Relaxed surfaces of Cd3Ti4 (I4/mmm)

Miller indices refer to the conventional cell with roughly a = 2.9 Å, c = 30.4 Å. A slab's termination, or an adsorbate's site, needn't be the most stable one. Unless it was free, the lattice is the bulk crystal's, which may come from another functional.

A (001) slab (12 Cd and 16 Ti atoms), relaxed in PBEsol with the first 12 atoms held:
28
Lattice="4.043 0 0 0 8.1131 0 0 0 27.586" pbc="T T F"
Cd 2.021 2.032 11.693
Cd 0 4.053 11.693
Cd 2.021 6.088 11.693
Cd 0 8.11 11.693
Ti 2.021 0.014 13.867
Ti 0 2.014 13.867
Ti 2.021 4.071 13.867
Ti 0 6.07 13.867
Cd 2.021 2.03 16.037
Cd 0 4.055 16.037
Cd 2.021 6.087 16.037
Cd 0 8.111 16.037
Cd 2.021 2.031 7.419
Cd 0 4.054 7.419
Cd 2.021 6.087 7.419
Cd 0 8.111 7.419
Ti 2.021 0.009 9.507
Ti 0 2.019 9.507
Ti 2.021 4.066 9.507
Ti 0 6.076 9.507
Ti 2.021 0 18.33
Ti 0 2.028 18.33
Ti 2.021 4.057 18.33
Ti 0 6.085 18.33
Ti 0 0 20.17
Ti 2.021 2.028 20.17
Ti 0 4.057 20.17
Ti 2.021 6.085 20.17

A (110) slab (36 Cd and 48 Ti atoms), relaxed in PBEsol:
84
Lattice="4.043 0 0 0 30.3313 0 0 0 24.8483" pbc="T T F"
Cd 0 0 7.255
Cd 0 4.385 7.286
Cd 2.021 10.781 7.286
Cd 2.021 15.166 7.255
Cd 2.021 19.55 7.286
Cd 0 25.947 7.286
Ti 2.021 2.196 7.485
Ti 2.021 6.619 7.503
Ti 0 8.547 7.503
Ti 0 12.97 7.485
Ti 0 17.362 7.485
Ti 0 21.785 7.503
Ti 2.021 23.712 7.503
Ti 2.021 28.135 7.485
Ti 0 2.169 9.335
Ti 2.021 12.996 9.335
Ti 2.021 17.335 9.335
Ti 0 28.162 9.335
Cd 2.021 0 9.36
Cd 2.021 4.345 9.395
Ti 0 6.608 9.428
Ti 2.021 8.558 9.428
Cd 0 10.821 9.395
Cd 0 15.166 9.36
Cd 0 19.51 9.395
Ti 2.021 21.774 9.428
Ti 0 23.723 9.428
Cd 2.021 25.987 9.395
Cd 0 0 11.4
Ti 2.021 2.153 11.399
Cd 0 4.316 11.415
Ti 2.021 6.616 11.432
Ti 0 8.55 11.432
Cd 2.021 10.849 11.415
Ti 0 13.013 11.399
Cd 2.021 15.166 11.4
Ti 0 17.319 11.399
Cd 2.021 19.482 11.415
Ti 0 21.781 11.432
Ti 2.021 23.716 11.432
Cd 0 26.015 11.415
Ti 2.021 28.178 11.399
Cd 2.021 0 13.448
Ti 0 2.153 13.449
Cd 2.021 4.316 13.434
Ti 0 6.616 13.416
Ti 2.021 8.55 13.416
Cd 0 10.849 13.434
Ti 2.021 13.013 13.449
Cd 0 15.166 13.448
Ti 2.021 17.319 13.449
Cd 0 19.482 13.434
Ti 2.021 21.781 13.416
Ti 0 23.716 13.416
Cd 2.021 26.015 13.434
Ti 0 28.178 13.449
Ti 2.021 6.608 15.421
Ti 0 8.558 15.421
Ti 0 21.774 15.421
Ti 2.021 23.723 15.421
Cd 0 0 15.488
Ti 2.021 2.169 15.513
Cd 0 4.345 15.454
Cd 2.021 10.821 15.454
Ti 0 12.996 15.513
Cd 2.021 15.166 15.488
Ti 0 17.335 15.513
Cd 2.021 19.51 15.454
Cd 0 25.987 15.454
Ti 2.021 28.162 15.513
Ti 0 6.619 17.345
Ti 2.021 8.547 17.345
Ti 2.021 21.785 17.345
Ti 0 23.712 17.345
Ti 0 2.196 17.363
Ti 2.021 12.97 17.363
Ti 2.021 17.362 17.363
Ti 0 28.135 17.363
Cd 2.021 0 17.594
Cd 2.021 4.385 17.562
Cd 0 10.781 17.562
Cd 0 15.166 17.594
Cd 0 19.55 17.562
Cd 2.021 25.947 17.562

A (112) slab (36 Cd and 48 Ti atoms), relaxed in PBEsol with the first 32 atoms held:
84
Lattice="8.1131 0 0 4.0565 15.2998 0 0 0 26.4214" pbc="T T F"
Ti 4.056 7.933 11.056
Ti 8.113 7.933 11.056
Cd 6.087 10.193 11.358
Cd 10.143 10.193 11.358
Ti 4.071 12.344 11.644
Ti 8.127 12.344 11.644
Cd 6.088 14.499 11.931
Cd 10.145 14.499 11.931
Ti 4.071 1.353 12.219
Ti 8.127 1.353 12.219
Cd 2.03 3.504 12.505
Cd 6.087 3.504 12.505
Ti 4.056 5.764 12.807
Ti 8.113 5.764 12.807
Ti 6.085 7.666 13.06
Ti 10.141 7.666 13.06
Cd 4.055 9.926 13.361
Cd 8.111 9.926 13.361
Ti 6.07 12.077 13.648
Ti 10.127 12.077 13.648
Cd 4.053 14.231 13.935
Cd 8.11 14.231 13.935
Ti 2.014 1.086 14.222
Ti 6.07 1.086 14.222
Cd 4.055 3.237 14.509
Cd 8.111 3.237 14.509
Ti 2.028 5.497 14.81
Ti 6.085 5.497 14.81
Ti 4.056 7.399 15.064
Ti 8.113 7.399 15.064
Cd 6.087 9.659 15.365
Cd 10.143 9.659 15.365
Cd 6.061 10.898 7.288
Cd 10.118 10.898 7.288
Ti 4.022 12.886 7.823
Ti 8.079 12.886 7.823
Cd 6.062 15.06 7.848
Cd 10.118 15.06 7.848
Ti 4.028 1.888 8.334
Ti 8.084 1.888 8.334
Cd 2.014 4.076 8.428
Cd 6.071 4.076 8.428
Ti 4.047 6.256 8.926
Ti 8.103 6.256 8.926
Ti 6.081 8.222 9.167
Ti 10.138 8.222 9.167
Cd 4.044 10.362 9.285
Cd 8.101 10.362 9.285
Ti 6.06 12.603 9.663
Ti 10.117 12.603 9.663
Cd 4.043 14.78 9.942
Cd 8.099 14.78 9.942
Ti 2.006 1.621 10.202
Ti 6.062 1.621 10.202
Cd 4.049 3.771 10.505
Cd 8.105 3.771 10.505
Ti 2.028 6.012 10.8
Ti 6.084 6.012 10.8
Ti 4.071 11.804 15.665
Ti 8.127 11.804 15.665
Cd 6.096 13.967 15.939
Cd 10.152 13.967 15.939
Ti 4.076 0.818 16.241
Ti 8.133 0.818 16.241
Cd 2.037 2.96 16.499
Cd 6.093 2.96 16.499
Ti 4.063 5.209 16.77
Ti 8.12 5.209 16.77
Ti 2.024 7.161 17.048
Ti 6.081 7.161 17.048
Cd 4.065 9.437 17.497
Cd 8.121 9.437 17.497
Ti 6.11 11.558 17.522
Ti 10.166 11.558 17.522
Cd 4.076 13.691 18.024
Cd 8.132 13.691 18.024
Ti 2.058 0.573 18.113
Ti 6.114 0.573 18.113
Cd 4.07 2.708 18.592
Cd 8.127 2.708 18.592
Ti 2.033 4.938 18.619
Ti 6.089 4.938 18.619
Ti 4.061 6.883 18.846
Ti 8.118 6.883 18.846

A (114) slab (24 Cd and 32 Ti atoms, net moment 3.7 μB), relaxed in PBEsol:
56
Lattice="4.043 0 0 2.0215 15.6988 0 0 0 30.664" pbc="T T F"
Cd 4.043 4.038 7.314
Ti 2.021 2.131 8.103
Ti 2.021 8.784 8.448
Cd 2.021 15.668 8.384
Ti 4.043 6.938 8.893
Cd 2.021 4.816 9.24
Ti 4.043 13.633 9.163
Cd 2.021 11.516 9.444
Ti 4.043 2.619 9.865
Ti 4.043 9.323 10.212
Cd 2.021 0.511 10.444
Ti 2.021 7.441 10.765
Ti 2.021 14.112 10.949
Cd 4.043 5.224 11.281
Cd 4.043 12.01 11.536
Ti 2.021 3.152 11.811
Ti 2.021 9.84 12.152
Cd 4.043 1.044 12.385
Ti 4.043 7.983 12.676
Ti 4.043 14.642 12.955
Cd 2.021 5.751 13.252
Cd 2.021 12.556 13.498
Ti 4.043 3.653 13.792
Ti 4.043 10.361 14.114
Cd 2.021 1.574 14.343
Ti 2.021 8.494 14.6
Ti 2.021 15.176 14.895
Cd 4.043 6.284 15.2
Cd 4.043 13.084 15.464
Ti 2.021 4.191 15.769
Ti 2.021 10.874 16.064
Cd 4.043 2.095 16.321
Ti 4.043 9.006 16.55
Ti 2.021 0.016 16.872
Cd 2.021 6.811 17.166
Cd 2.021 13.617 17.412
Ti 4.043 4.726 17.709
Ti 4.043 11.385 17.988
Cd 2.021 2.625 18.279
Ti 2.021 9.527 18.512
Ti 4.043 0.517 18.853
Cd 4.043 7.357 19.128
Cd 4.043 14.143 19.383
Ti 2.021 5.256 19.715
Ti 2.021 11.926 19.899
Cd 4.043 3.157 20.22
Ti 4.043 10.044 20.452
Ti 2.021 1.05 20.799
Cd 2.021 7.852 21.22
Cd 2.021 14.551 21.424
Ti 4.043 5.735 21.501
Ti 4.043 12.429 21.771
Ti 2.021 10.583 22.216
Cd 2.021 3.699 22.28
Ti 4.043 1.538 22.561
Cd 4.043 15.33 23.35
